Relaxed surfaces of NaZnP (P63/mmc)

Miller indices refer to the conventional cell with roughly a = 4.0 Å, c = 8.2 Å. A slab's termination, or an adsorbate's site, needn't be the most stable one. Unless it was free, the lattice is the bulk crystal's, which may come from another functional.

A (0001) slab (8 Na, 8 P and 8 Zn atoms), relaxed in r2SCAN:
24
Lattice="4.0067 0 0 0 6.9398 0 0 0 31.982" pbc="T T F"
Na 0 6.806 7.819
P 2.003 1.148 9.398
Zn 0 2.369 9.424
P 0 4.637 9.728
Zn 2.003 5.748 9.675
Na 0 0.038 11.72
Na 2.003 3.425 11.697
P 0 2.311 13.838
Zn 0 4.628 13.821
Zn 2.003 1.152 13.865
P 2.003 5.785 13.857
Na 2.003 3.49 15.984
Na 0 6.92 15.998
P 2.003 1.159 18.144
Zn 0 2.318 18.117
P 0 4.625 18.125
Zn 2.003 5.782 18.161
Na 0 0.045 20.285
Na 2.003 3.432 20.262
Zn 0 4.661 22.307
P 2.003 5.773 22.254
Zn 2.003 1.101 22.558
P 0 2.321 22.584
Na 2.003 3.604 24.163

A (0001) slab (4 Na, 4 P and 4 Zn atoms), relaxed in r2SCAN with the first 6 atoms held:
12
Lattice="4.0067 0 0 -2.0033 3.4699 0 0 0 29.8367" pbc="T T F"
Na 0 0 11.7
Zn 2.003 1.157 13.846
P 0 2.313 13.846
Na 0 0 15.991
P 2.003 1.157 18.136
Zn 0 2.313 18.136
Na 0 0 7.347
P 2.003 1.157 9.408
Zn 0 2.313 9.504
Na 0 0 20.416
P 0 2.313 22.367
Zn 2.003 1.157 22.651

A (11-24) slab (16 Na, 16 P and 16 Zn atoms), relaxed in r2SCAN:
48
Lattice="6.9398 0 0 0 11.7408 0 0 0 25.0692" pbc="T T F"
P 2.257 4.732 7.173
P 4.683 10.603 7.173
Na 3.695 1.494 7.307
Na 3.245 7.364 7.307
Zn 4.295 4.282 7.792
Zn 2.645 10.152 7.792
Zn 1.323 3.302 8.695
Zn 5.616 9.172 8.695
Na 6.845 0.291 8.806
Na 0.095 6.161 8.806
P 5.921 3.261 8.893
P 1.019 9.131 8.893
P 2.356 1.904 10.241
P 4.584 7.775 10.241
Zn 4.664 1.949 10.342
Zn 2.275 7.82 10.342
Na 3.351 4.902 10.48
Na 3.589 10.772 10.48
Zn 1.201 0.57 11.729
Zn 5.739 6.44 11.729
P 5.828 0.597 11.823
Na 0.033 3.524 11.761
P 1.111 6.467 11.823
Na 6.907 9.394 11.761
P 4.581 5.11 13.246
P 2.359 10.98 13.246
Na 3.437 2.183 13.309
Zn 2.269 5.137 13.341
Na 3.503 8.053 13.309
Zn 4.671 11.007 13.341
Na 0.119 0.805 14.589
Na 6.821 6.675 14.589
Zn 5.745 3.757 14.727
Zn 1.195 9.628 14.727
P 1.114 3.802 14.828
P 5.826 9.673 14.828
P 4.488 2.446 16.176
P 2.451 8.316 16.176
Na 3.565 5.416 16.263
Na 3.375 11.286 16.263
Zn 2.146 2.404 16.374
Zn 4.793 8.275 16.374
Zn 6.115 1.425 17.277
Zn 0.825 7.295 17.277
Na 6.715 4.212 17.762
Na 0.225 10.083 17.762
P 1.213 0.974 17.897
P 5.727 6.845 17.897
